Relaxed surfaces of TiGaZn2 (P4/mmm)

Miller indices refer to the conventional cell with roughly a = 3.8 Å, c = 4.0 Å. A slab's termination, or an adsorbate's site, needn't be the most stable one. Unless it was free, the lattice is the bulk crystal's, which may come from another functional.

A (001) slab (4 Ga, 4 Ti and 8 Zn atoms), relaxed in r2SCAN with the first 8 atoms held:
16
Lattice="3.8366 0 0 0 3.8366 0 0 0 28.6303" pbc="T T F"
Ti 0 0 11.33
Ga 1.918 1.918 11.33
Zn 1.918 0 13.32
Zn 0 1.918 13.32
Ti 0 0 15.31
Ga 1.918 1.918 15.31
Zn 1.918 0 17.3
Zn 0 1.918 17.3
Ga 1.918 1.918 7.296
Ti 0 0 7.385
Zn 1.918 0 9.318
Zn 0 1.918 9.318
Ti 0 0 19.304
Ga 1.918 1.918 19.274
Zn 1.918 0 21.218
Zn 0 1.918 21.218

A (111) slab (7 Ga, 7 Ti and 14 Zn atoms), relaxed in r2SCAN:
28
Lattice="5.4258 0 0 2.7129 4.8167 0 0 0 28.1501" pbc="T T F"
Zn 1.34 0.848 7.236
Zn 4.085 0.848 7.236
Ga 2.713 3.331 7.178
Ti 5.426 3.268 7.491
Ti 2.713 1.723 9.537
Ga 5.426 1.72 9.606
Zn 4.04 4.151 9.599
Zn 6.812 4.151 9.599
Ga 2.713 0.234 11.825
Zn 4.065 2.637 11.824
Zn 6.786 2.637 11.824
Ti 5.426 0.239 11.854
Zn 1.356 1.113 14.075
Zn 4.069 1.113 14.075
Ga 2.713 3.522 14.075
Ti 5.426 3.522 14.075
Ti 2.713 1.987 16.296
Ga 5.426 1.992 16.325
Zn 4.065 4.407 16.326
Zn 6.786 4.407 16.326
Ga 2.713 0.506 18.544
Ti 5.426 0.504 18.613
Zn 4.04 2.892 18.551
Zn 6.812 2.892 18.551
Ti 5.426 3.775 20.659
Zn 1.373 1.378 20.914
Zn 4.053 1.378 20.914
Ga 2.713 3.712 20.972

A (110) slab (12 Ga, 12 Ti and 24 Zn atoms), relaxed in r2SCAN:
48
Lattice="5.4258 0 0 0 7.9602 0 0 0 30.9773" pbc="T T F"
Zn 1.335 5.97 7.501
Zn 4.091 5.97 7.501
Ga 2.713 4.005 8.589
Ga 2.713 7.936 8.589
Ti 0 4.065 8.818
Ti 0 7.875 8.818
Zn 1.376 1.99 9.859
Zn 4.05 1.99 9.859
Zn 1.39 5.97 10.15
Zn 4.036 5.97 10.15
Ga 0 0.026 11.444
Ti 2.713 0.037 11.416
Ti 2.713 3.943 11.416
Ga 0 3.954 11.444
Zn 1.354 1.99 12.748
Zn 4.071 1.99 12.748
Zn 1.356 5.97 12.788
Zn 4.07 5.97 12.788
Ti 0 0.003 14.139
Ga 2.713 0.004 14.13
Ti 0 3.977 14.139
Ga 2.713 3.976 14.13
Zn 1.355 1.99 15.484
Zn 4.07 1.99 15.484
Zn 1.358 5.97 15.493
Zn 4.068 5.97 15.493
Ga 0 3.984 16.847
Ti 2.713 3.983 16.839
Ga 0 7.957 16.847
Ti 2.713 7.957 16.839
Zn 1.357 1.99 18.189
Zn 4.069 1.99 18.189
Zn 1.358 5.97 18.23
Zn 4.067 5.97 18.23
Ga 2.713 4.006 19.533
Ga 2.713 7.934 19.533
Ti 0 4.017 19.562
Ti 0 7.923 19.562
Zn 1.323 1.99 20.827
Zn 4.102 1.99 20.827
Zn 1.337 5.97 21.118
Zn 4.089 5.97 21.118
Ti 2.713 0.085 22.159
Ti 2.713 3.895 22.159
Ga 0 0.024 22.388
Ga 0 3.956 22.388
Zn 1.378 1.99 23.477
Zn 4.047 1.99 23.477

A (112) slab (7 Ga, 7 Ti and 14 Zn atoms), relaxed in r2SCAN with the first 12 atoms held:
28
Lattice="5.4258 0 0 0 6.7291 0 0 0 25.13" pbc="T T F"
Ga 0 0.167 10.559
Ti 2.713 0.167 10.559
Zn 1.356 2.437 11.362
Zn 4.069 2.437 11.362
Ti 0 4.708 12.164
Ga 2.713 4.708 12.164
Zn 1.356 0.25 12.966
Zn 4.069 0.25 12.966
Ga 0 2.521 13.768
Ti 2.713 2.521 13.768
Zn 1.356 4.792 14.571
Zn 4.069 4.792 14.571
Ga 0 4.633 7.348
Ti 2.713 4.433 7.485
Zn 1.346 0.032 8.089
Zn 4.08 0.032 8.089
Ga 2.713 2.245 8.819
Ti 0 2.385 8.943
Zn 1.354 4.606 9.776
Zn 4.072 4.606 9.776
Ga 2.713 0.361 15.31
Ti 0 0.34 15.358
Zn 1.371 2.621 16.378
Zn 4.055 2.621 16.378
Ti 2.713 4.936 16.877
Ga 0 4.791 17.023
Zn 1.402 0.36 17.711
Zn 4.024 0.36 17.711

A (101) slab (12 Ga, 12 Ti and 24 Zn atoms), relaxed in r2SCAN:
48
Lattice="5.5282 0 0 0 7.6732 0 0 0 31.2734" pbc="T T F"
Zn 1.381 5.755 7.498
Ga 4.201 5.755 7.534
Zn 0.066 0.01 8.625
Zn 0.066 3.827 8.625
Ti 2.841 3.886 8.827
Ti 2.841 7.624 8.827
Zn 4.324 1.918 9.901
Ga 1.494 1.918 9.97
Ga 1.518 5.755 10.191
Zn 4.292 5.755 10.192
Ti 0.193 0.022 11.479
Zn 2.958 0.028 11.512
Ti 0.193 3.814 11.479
Zn 2.958 3.809 11.512
Ga 4.389 1.918 12.844
Zn 1.626 1.918 12.852
Zn 1.625 5.755 12.899
Ga 4.398 5.755 12.889
Zn 0.301 0.001 14.255
Ti 3.067 0.005 14.256
Zn 0.301 3.836 14.255
Ti 3.067 3.832 14.256
Ga 1.735 1.918 15.631
Zn 4.503 1.918 15.627
Ga 1.739 5.755 15.642
Zn 4.499 5.755 15.646
Zn 3.173 -0.001 17.018
Ti 0.407 3.842 17.017
Zn 3.173 3.837 17.018
Ti 0.407 7.668 17.017
Zn 1.849 1.918 18.374
Ga 4.605 1.918 18.384
Zn 1.848 5.755 18.422
Ga 4.614 5.755 18.429
Zn 0.516 3.865 19.761
Ti 3.281 3.859 19.794
Zn 0.516 7.645 19.761
Ti 3.281 7.651 19.794
Ga 1.956 1.918 21.082
Zn 4.711 1.918 21.082
Ga 1.98 5.755 21.303
Zn 4.679 5.755 21.372
Ti 0.633 0.049 22.446
Ti 0.633 3.787 22.446
Zn 3.409 3.846 22.648
Zn 3.409 7.664 22.648
Ga 4.802 1.918 23.739
Zn 2.093 1.918 23.775

A (113) slab (9 Ga, 9 Ti and 18 Zn atoms), relaxed in r2SCAN:
36
Lattice="5.4258 0 0 2.7129 9.0598 0 0 0 24.2345" pbc="T T F"
Ti 2.711 4.066 7.444
Ga 5.425 4.166 7.393
Zn 4.002 8.705 7.426
Zn 6.851 8.705 7.426
Zn 4.061 6.254 8.325
Zn 6.79 6.254 8.324
Ga 2.713 1.695 8.458
Ti 5.426 1.741 8.542
Zn 1.351 3.826 9.737
Zn 4.072 3.825 9.737
Ti 5.426 8.351 9.737
Ga 2.713 8.369 9.8
Zn 1.37 1.401 10.933
Zn 4.057 1.4 10.933
Ti 2.712 5.935 10.877
Ga 5.425 5.923 10.869
Ga 2.713 3.497 12.117
Ti 5.426 3.497 12.117
Zn 4.069 8.027 12.117
Zn 6.782 8.027 12.117
Zn 4.056 5.593 13.302
Zn 6.794 5.594 13.301
Ti 2.714 1.059 13.358
Ga 5.427 1.071 13.366
Ga 5.425 7.685 14.434
Zn 1.354 3.169 14.498
Zn 4.074 3.168 14.498
Ti 2.713 7.703 14.498
Ti 5.425 5.253 15.692
Ga 2.713 5.299 15.777
Zn 1.365 0.74 15.91
Zn 4.062 0.74 15.91
Ga 5.427 2.828 16.842
Ti 2.714 2.928 16.791
Zn 4.137 7.349 16.809
Zn 6.713 7.349 16.808

A (221) slab (16 Ga, 16 Ti and 32 Zn atoms), relaxed in r2SCAN:
64
Lattice="5.4258 0 0 0 16.8196 0 0 0 24.9714" pbc="T T F"
Ga 2.713 16.644 7.266
Ti 0 16.78 7.447
Zn 1.328 14.416 7.947
Zn 4.098 14.416 7.947
Zn 1.31 5.934 8.083
Zn 4.116 5.934 8.083
Ga 2.713 3.741 8.49
Ga 0 12.185 8.481
Ti 0 3.708 8.74
Ti 2.713 12.199 8.82
Zn 1.391 1.439 9.148
Zn 4.035 1.439 9.148
Zn 1.355 9.83 9.185
Zn 4.07 9.83 9.185
Ga 2.713 7.594 9.529
Ti 0 7.468 9.951
Ga 0 15.923 9.955
Ti 2.713 15.879 9.956
Zn 1.374 5.178 10.604
Zn 4.052 5.178 10.604
Zn 1.324 13.622 10.602
Zn 4.101 13.622 10.602
Ga 0 2.854 11.224
Ti 2.713 2.875 11.185
Ti 0 11.288 11.168
Ga 2.713 11.28 11.258
Zn 1.357 0.58 11.813
Zn 4.068 0.58 11.813
Zn 1.368 8.977 11.806
Zn 4.058 8.977 11.806
Ti 2.713 6.661 12.421
Ga 0 6.661 12.469
Ga 2.713 15.068 12.503
Ti 0 15.068 12.55
Zn 1.356 4.329 13.159
Zn 4.07 4.329 13.159
Zn 1.345 12.752 13.166
Zn 4.081 12.752 13.166
Ga 2.713 2.055 13.747
Ga 0 10.449 13.713
Ti 0 2.035 13.786
Ti 2.713 10.441 13.804
Zn 1.389 8.107 14.369
Zn 4.037 8.107 14.369
Zn 1.339 16.551 14.368
Zn 4.087 16.551 14.368
Ti 0 5.85 15.015
Ga 2.713 5.806 15.017
Ti 2.713 14.261 15.021
Ga 0 14.135 15.442
Zn 1.322 3.47 15.823
Zn 4.104 3.47 15.823
Zn 1.357 11.898 15.787
Zn 4.068 11.898 15.787
Ti 2.713 1.201 16.232
Ti 0 9.53 16.151
Ga 0 1.168 16.481
Ga 2.713 9.544 16.491
Zn 1.403 15.795 16.888
Zn 4.023 15.795 16.888
Zn 1.385 7.313 17.025
Zn 4.041 7.313 17.025
Ti 2.713 4.949 17.525
Ga 0 5.085 17.705

A (212) slab (16 Ga, 16 Ti and 32 Zn atoms), relaxed in r2SCAN:
64
Lattice="5.5282 0 0 0.2029 16.3105 0 0 0 25.0958" pbc="T T F"
Zn 1.612 15.096 7.45
Ga 4.397 15.172 7.496
Zn 0.05 0.997 7.898
Zn 2.874 9.236 7.995
Ti 0.134 9.128 8.056
Ti 2.809 0.949 8.2
Zn 1.591 11.439 8.51
Ga 4.391 11.414 8.528
Ga 1.528 3.295 8.552
Zn 4.252 3.267 8.578
Zn 0.269 13.589 9.022
Zn 2.919 5.461 9.141
Ti 3.05 13.666 9.326
Ti 0.164 5.477 9.432
Zn 1.609 7.721 9.778
Ga 4.323 7.728 9.791
Ga 1.697 15.904 10.036
Zn 4.492 15.899 10.042
Ti 0.161 1.876 10.564
Zn 0.289 10.032 10.565
Ti 3.05 10.04 10.626
Zn 2.93 1.899 10.679
Ga 1.73 12.306 11.225
Zn 4.527 12.303 11.181
Zn 1.633 4.113 11.256
Ga 4.369 4.116 11.274
Ti 3.046 6.413 11.78
Zn 0.296 6.439 11.913
Ti 0.4 14.564 11.933
Zn 3.167 14.55 11.922
Ga 1.724 8.673 12.493
Zn 4.505 8.672 12.488
Zn 1.632 0.552 12.608
Ga 4.413 0.551 12.602
Zn 0.313 2.785 13.183
Ti 0.411 10.97 13.163
Zn 3.172 10.984 13.174
Ti 3.09 2.81 13.316
Ga 1.768 5.107 13.822
Zn 4.503 5.11 13.84
Zn 1.813 13.23 13.915
Ga 4.61 13.228 13.87
Zn 3.207 7.325 14.417
Ti 0.448 7.348 14.532
Zn 0.522 15.502 14.53
Ti 3.289 15.494 14.469
Zn 1.848 9.634 15.054
Ga 4.642 9.629 15.06
Ga 1.814 1.495 15.305
Zn 4.527 1.502 15.318
Ti 0.445 3.746 15.663
Ti 3.29 11.868 15.77
Zn 3.218 3.763 15.955
Zn 0.542 11.944 16.074
Ga 4.608 5.929 16.544
Zn 1.885 5.956 16.517
Ga 1.949 14.12 16.568
Zn 4.749 14.095 16.586
Ti 3.328 8.274 16.896
Ti 0.475 0.095 17.04
Zn 3.466 16.297 17.101
Zn 0.559 8.226 17.198
Ga 1.942 10.362 17.6
Zn 4.728 10.438 17.645

A (211) slab (14 Ga, 14 Ti and 28 Zn atoms), relaxed in r2SCAN:
56
Lattice="5.5282 0 0 -0.4058 13.452 0 0 0 25.7293" pbc="T T F"
Zn 1.383 0.119 7.458
Ga 4.273 0.155 7.453
Zn 2.801 2.337 8.05
Zn 2.506 9.043 8.22
Ti 0.034 2.246 8.294
Ti 5.254 8.88 8.299
Ga 1.413 4.483 8.799
Zn 4.086 4.5 8.815
Ga 1.067 11.154 8.76
Zn 3.892 11.228 8.751
Zn -0.084 6.582 9.578
Ti 2.681 6.743 9.708
Ti 2.42 13.401 9.689
Zn -0.336 13.375 9.782
Zn 1.469 2.193 10.526
Ga 4.181 2.173 10.524
Zn 1.189 8.877 10.538
Ga 3.988 8.894 10.553
Zn 2.766 4.41 11.249
Zn 2.535 11.096 11.208
Ti 0 4.361 11.301
Ti -0.228 11.115 11.306
Ga 1.322 6.597 12.048
Zn 4.1 6.593 12.065
Ga 1.121 13.324 12.074
Zn 3.861 13.323 12.076
Zn 0.101 2.108 12.865
Ti 2.866 2.108 12.865
Zn -0.101 8.834 12.865
Ti 2.663 8.834 12.865
Zn 1.464 4.345 13.653
Ga 4.205 4.344 13.655
Zn 1.225 11.076 13.664
Ga 4.004 11.071 13.681
Ti 0.025 6.553 14.423
Ti -0.203 13.308 14.429
Zn 2.79 6.572 14.521
Zn 2.56 13.258 14.48
Ga 1.55 2.043 15.206
Zn 4.262 2.023 15.203
Ga 1.337 8.775 15.176
Zn 4.136 8.792 15.191
Zn 0.133 4.293 15.947
Ti 2.905 4.268 16.04
Ti 2.644 10.925 16.022
Zn -0.119 11.086 16.152
Zn 1.239 13.168 16.914
Ga 3.912 13.186 16.93
Zn 1.433 6.44 16.978
Ga 4.259 6.515 16.97
Ti 0.168 1.97 17.435
Ti 0.071 8.788 17.43
Zn 2.819 8.625 17.51
Zn 2.93 1.879 17.68
Ga 1.458 4.062 18.276
Zn 4.348 4.097 18.271
